Relaxed point defects in SZr2O2Se (P4/nmm)

Each is one defect in a periodic cell, named by the atoms that it adds and removes. Nearby atoms may have rearranged, and its site needn't be the most stable one. Unless it was free, the lattice is the bulk crystal's, which may come from another functional.

Y in place of one Zr atom (O128S64Se64YZr127, charge -1), relaxed in r2SCAN+rVV10:
384
Lattice="14.5066 0 0 0 14.5066 0 0 0 26.0812" pbc="T T T"
S 4.534 0.906 0.804
S 8.16 0.906 0.808
S 11.786 0.906 0.804
S 0.907 4.534 0.805
S 8.16 4.536 0.811
S 4.551 4.551 0.817
S 11.769 4.551 0.817
S 0.907 8.16 0.808
S 4.536 8.16 0.811
S 8.16 8.16 0.812
S 11.784 8.16 0.811
S 0.907 11.786 0.804
S 4.551 11.769 0.817
S 8.16 11.783 0.811
S 11.769 11.769 0.817
S 0.907 0.906 0.871
Zr 2.721 2.72 1.908
Zr 6.346 2.721 1.91
Zr 9.974 2.721 1.91
Zr 13.599 2.72 1.908
Zr 2.721 6.346 1.91
Zr 6.347 6.347 1.914
Zr 9.973 6.347 1.914
Zr 13.599 6.346 1.911
Zr 2.721 9.974 1.91
Zr 6.347 9.973 1.914
Zr 9.973 9.973 1.914
Zr 13.599 9.974 1.91
Zr 2.721 13.599 1.908
Zr 6.346 13.599 1.91
Zr 9.974 13.599 1.91
Zr 13.599 13.599 1.908
O 2.728 0.907 3.16
O 6.347 0.907 3.151
O 9.973 0.907 3.151
O 13.592 0.907 3.16
O 0.907 2.728 3.16
O 4.534 2.721 3.15
O 8.16 2.719 3.15
O 11.786 2.721 3.15
O 2.721 4.534 3.15
O 6.348 4.532 3.157
O 9.972 4.532 3.156
O 13.599 4.534 3.15
O 0.907 6.346 3.151
O 4.533 6.348 3.156
O 8.16 6.346 3.156
O 11.788 6.348 3.156
O 2.72 8.16 3.151
O 6.346 8.16 3.156
O 9.974 8.16 3.156
O 13.601 8.16 3.151
O 0.907 9.973 3.151
O 4.533 9.972 3.156
O 8.16 9.974 3.156
O 11.788 9.972 3.156
O 2.721 11.786 3.15
O 6.348 11.788 3.156
O 9.972 11.788 3.156
O 13.599 11.786 3.15
O 0.907 13.592 3.16
O 4.534 13.599 3.15
O 8.16 13.6 3.15
O 11.786 13.599 3.15
Zr 0.907 0.907 4.373
Zr 4.534 0.907 4.381
Zr 8.16 0.907 4.38
Zr 11.786 0.907 4.381
Zr 0.907 4.534 4.381
Zr 4.532 4.532 4.381
Zr 8.16 4.532 4.384
Zr 11.788 4.532 4.381
Zr 0.907 8.16 4.38
Zr 4.532 8.16 4.384
Zr 8.16 8.16 4.384
Zr 11.788 8.16 4.384
Zr 0.907 11.786 4.381
Zr 4.532 11.788 4.381
Zr 8.16 11.788 4.384
Zr 11.788 11.788 4.381
S 2.721 2.721 5.53
S 6.347 2.719 5.529
S 9.973 2.719 5.529
S 13.599 2.721 5.53
S 2.719 6.347 5.529
S 6.347 6.346 5.53
S 9.974 6.346 5.53
S 13.601 6.347 5.529
S 2.719 9.973 5.528
S 6.347 9.974 5.53
S 9.974 9.974 5.53
S 13.601 9.973 5.529
S 2.721 13.599 5.53
S 6.347 13.601 5.528
S 9.973 13.601 5.529
S 13.599 13.599 5.53
Se 0.907 0.907 7.216
Se 4.535 0.907 7.219
Se 8.16 0.907 7.218
Se 11.786 0.907 7.219
Se 0.907 4.535 7.219
Se 4.535 4.535 7.218
Se 8.16 4.534 7.219
Se 11.785 4.535 7.218
Se 0.907 8.16 7.218
Se 4.535 8.16 7.219
Se 8.16 8.16 7.219
Se 11.786 8.16 7.219
Se 0.907 11.786 7.219
Se 4.535 11.785 7.218
Se 8.16 11.786 7.219
Se 11.785 11.785 7.218
Zr 2.721 2.721 8.423
Zr 6.347 2.721 8.424
Zr 9.973 2.721 8.424
Zr 13.6 2.721 8.423
Zr 2.721 6.347 8.424
Zr 6.347 6.347 8.425
Zr 9.973 6.347 8.425
Zr 13.6 6.347 8.424
Zr 2.721 9.973 8.424
Zr 6.347 9.973 8.425
Zr 9.973 9.973 8.425
Zr 13.6 9.973 8.424
Zr 2.721 13.599 8.423
Zr 6.347 13.599 8.424
Zr 9.973 13.6 8.424
Zr 13.6 13.599 8.423
O 2.72 0.907 9.667
O 6.347 0.907 9.669
O 9.973 0.907 9.669
O 13.6 0.907 9.667
O 0.907 2.72 9.667
O 4.534 2.72 9.669
O 8.16 2.72 9.669
O 11.786 2.72 9.669
O 2.72 4.534 9.669
O 6.347 4.534 9.67
O 9.973 4.534 9.67
O 13.6 4.534 9.669
O 0.907 6.347 9.669
O 4.534 6.347 9.67
O 8.16 6.347 9.67
O 11.786 6.347 9.669
O 2.72 8.16 9.67
O 6.347 8.16 9.67
O 9.973 8.16 9.67
O 13.6 8.16 9.67
O 0.907 9.973 9.669
O 4.534 9.973 9.669
O 8.16 9.973 9.67
O 11.786 9.973 9.669
O 2.72 11.786 9.669
O 6.347 11.786 9.67
O 9.973 11.786 9.67
O 13.6 11.786 9.669
O 0.907 13.6 9.667
O 4.534 13.6 9.669
O 8.16 13.6 9.669
O 11.786 13.6 9.669
Zr 0.907 0.907 10.906
Zr 4.533 0.907 10.908
Zr 8.16 0.907 10.909
Zr 11.787 0.907 10.908
Zr 0.907 4.533 10.908
Zr 4.533 4.533 10.909
Zr 8.16 4.533 10.909
Zr 11.787 4.533 10.909
Zr 0.907 8.16 10.909
Zr 4.534 8.16 10.909
Zr 8.16 8.16 10.91
Zr 11.787 8.16 10.909
Zr 0.907 11.787 10.908
Zr 4.533 11.787 10.909
Zr 8.16 11.787 10.909
Zr 11.787 11.787 10.909
Se 2.72 2.72 12.148
Se 6.347 2.72 12.149
Se 9.973 2.72 12.149
Se 13.6 2.72 12.148
Se 2.72 6.347 12.149
Se 9.973 6.347 12.15
Se 13.6 6.347 12.149
Se 2.72 9.973 12.149
Se 9.973 9.973 12.15
Se 13.6 9.973 12.149
Se 2.72 13.6 12.149
Se 6.347 13.6 12.149
Se 9.973 13.6 12.149
Se 13.601 13.6 12.149
Se 6.347 6.347 12.15
Se 6.347 9.973 12.15
Se 0.906 0.907 13.919
Se 4.533 0.906 13.919
Se 8.16 0.906 13.918
Se 11.787 0.906 13.919
Se 0.907 4.533 13.919
Se 4.533 4.533 13.918
Se 8.16 4.533 13.918
Se 11.787 4.533 13.918
Se 0.906 8.16 13.918
Se 4.533 8.16 13.918
Se 8.16 8.16 13.918
Se 11.787 8.16 13.918
Se 0.906 11.787 13.919
Se 4.533 11.787 13.918
Se 8.16 11.787 13.918
Se 11.787 11.787 13.918
Zr 2.719 2.719 15.168
Zr 6.346 2.719 15.163
Zr 9.974 2.719 15.163
Zr 13.601 2.719 15.168
Zr 2.719 6.346 15.163
Zr 6.346 6.346 15.161
Zr 9.974 6.346 15.161
Zr 13.6 6.346 15.163
Zr 2.72 9.974 15.163
Zr 6.346 9.974 15.161
Zr 9.974 9.974 15.161
Zr 13.6 9.974 15.163
Zr 2.719 13.601 15.168
Zr 6.346 13.6 15.163
Zr 9.974 13.6 15.163
Zr 13.601 13.601 15.169
O 2.72 0.906 16.404
O 6.347 0.906 16.401
O 9.973 0.906 16.401
O 13.6 0.906 16.404
O 0.907 2.719 16.404
O 4.534 2.72 16.401
O 8.16 2.72 16.397
O 11.786 2.72 16.401
O 2.72 4.533 16.401
O 6.346 4.534 16.399
O 9.974 4.534 16.399
O 13.6 4.533 16.401
O 0.907 6.346 16.401
O 4.534 6.346 16.398
O 8.16 6.346 16.397
O 11.786 6.346 16.398
O 2.72 8.16 16.397
O 6.347 8.16 16.397
O 9.973 8.16 16.397
O 13.6 8.16 16.397
O 0.907 9.973 16.401
O 4.534 9.974 16.398
O 8.16 9.973 16.397
O 11.786 9.974 16.398
O 2.72 11.786 16.401
O 6.346 11.786 16.399
O 9.974 11.786 16.399
O 13.6 11.786 16.402
O 0.907 13.6 16.404
O 4.534 13.6 16.401
O 8.16 13.6 16.397
O 11.786 13.6 16.401
Zr 8.16 0.906 17.646
Zr 4.533 4.533 17.648
Zr 8.16 4.534 17.645
Zr 11.787 4.533 17.648
Zr 0.906 8.16 17.646
Zr 4.534 8.16 17.645
Zr 8.16 8.16 17.644
Zr 11.785 8.16 17.645
Zr 4.533 11.786 17.648
Zr 8.16 11.785 17.645
Zr 11.786 11.786 17.648
Zr 0.907 0.906 17.655
Zr 4.534 0.906 17.653
Zr 11.785 0.906 17.654
Zr 0.906 4.534 17.653
Zr 0.906 11.785 17.653
Se 6.351 2.723 18.847
Se 9.968 2.724 18.847
Se 6.348 6.348 18.848
Se 9.971 6.348 18.848
Se 2.724 6.351 18.847
Se 13.596 6.351 18.847
Se 2.724 9.968 18.847
Se 6.348 9.971 18.848
Se 9.97 9.97 18.848
Se 13.596 9.968 18.847
Se 6.351 13.596 18.847
Se 9.967 13.595 18.848
Se 2.723 2.723 18.853
Se 13.597 2.723 18.853
Se 2.723 13.597 18.853
Se 13.597 13.597 18.854
S 0.907 0.906 20.545
S 4.555 0.906 20.525
S 8.16 0.906 20.541
S 11.765 0.906 20.525
S 4.539 4.539 20.539
S 8.16 4.536 20.542
S 11.781 4.539 20.539
S 0.907 4.555 20.525
S 0.907 8.16 20.541
S 4.536 8.16 20.542
S 8.16 8.16 20.544
S 11.784 8.16 20.542
S 0.907 11.765 20.525
S 4.539 11.78 20.539
S 8.16 11.784 20.542
S 11.78 11.78 20.539
Zr 2.723 2.723 21.696
Zr 6.347 2.722 21.685
Zr 9.973 2.722 21.685
Zr 13.597 2.723 21.696
Zr 2.722 6.346 21.685
Zr 6.347 6.347 21.69
Zr 9.973 6.347 21.69
Zr 13.598 6.346 21.685
Zr 2.722 9.973 21.685
Zr 6.347 9.973 21.69
Zr 9.973 9.972 21.69
Zr 13.598 9.973 21.685
Zr 2.723 13.597 21.696
Zr 6.347 13.598 21.685
Zr 9.973 13.598 21.685
Zr 13.597 13.596 21.696
O 2.789 0.906 22.866
O 6.347 0.906 22.917
O 9.973 0.906 22.917
O 13.531 0.906 22.866
O 4.547 2.733 22.915
O 8.16 2.718 22.918
O 11.773 2.733 22.915
O 0.907 2.788 22.866
O 2.734 4.546 22.915
O 6.353 4.537 22.92
O 9.967 4.537 22.92
O 13.586 4.546 22.915
O 0.907 6.346 22.917
O 8.16 6.348 22.921
O 4.537 6.353 22.92
O 11.782 6.352 22.92
O 2.719 8.16 22.918
O 6.349 8.16 22.921
O 9.971 8.16 22.921
O 13.601 8.16 22.918
O 0.907 9.973 22.917
O 4.537 9.967 22.92
O 8.16 9.971 22.921
O 11.782 9.967 22.92
O 2.734 11.773 22.915
O 6.353 11.782 22.92
O 9.967 11.782 22.92
O 13.586 11.773 22.915
O 0.906 13.531 22.866
O 4.547 13.586 22.915
O 8.16 13.601 22.918
O 11.773 13.586 22.915
Zr 4.53 0.906 24.143
Zr 11.789 0.906 24.143
Zr 0.907 4.53 24.143
Zr 0.906 11.789 24.143
Y 0.907 0.906 24.186
Zr 8.16 0.906 24.157
Zr 4.539 4.539 24.166
Zr 8.16 4.531 24.158
Zr 11.781 4.538 24.166
Zr 0.907 8.16 24.157
Zr 4.532 8.16 24.158
Zr 8.16 8.16 24.159
Zr 11.788 8.16 24.158
Zr 4.539 11.781 24.167
Zr 8.16 11.788 24.158
Zr 11.781 11.781 24.166
S 6.352 2.721 25.265
S 9.967 2.721 25.265
S 2.772 2.772 25.267
S 13.549 2.771 25.267
S 2.721 6.352 25.265
S 6.351 6.351 25.266
S 9.969 6.351 25.266
S 13.598 6.352 25.265
S 2.721 9.967 25.265
S 6.351 9.969 25.266
S 9.969 9.968 25.266
S 13.598 9.967 25.265
S 2.771 13.549 25.266
S 13.549 13.549 25.266
S 6.352 13.598 25.265
S 9.967 13.598 25.265
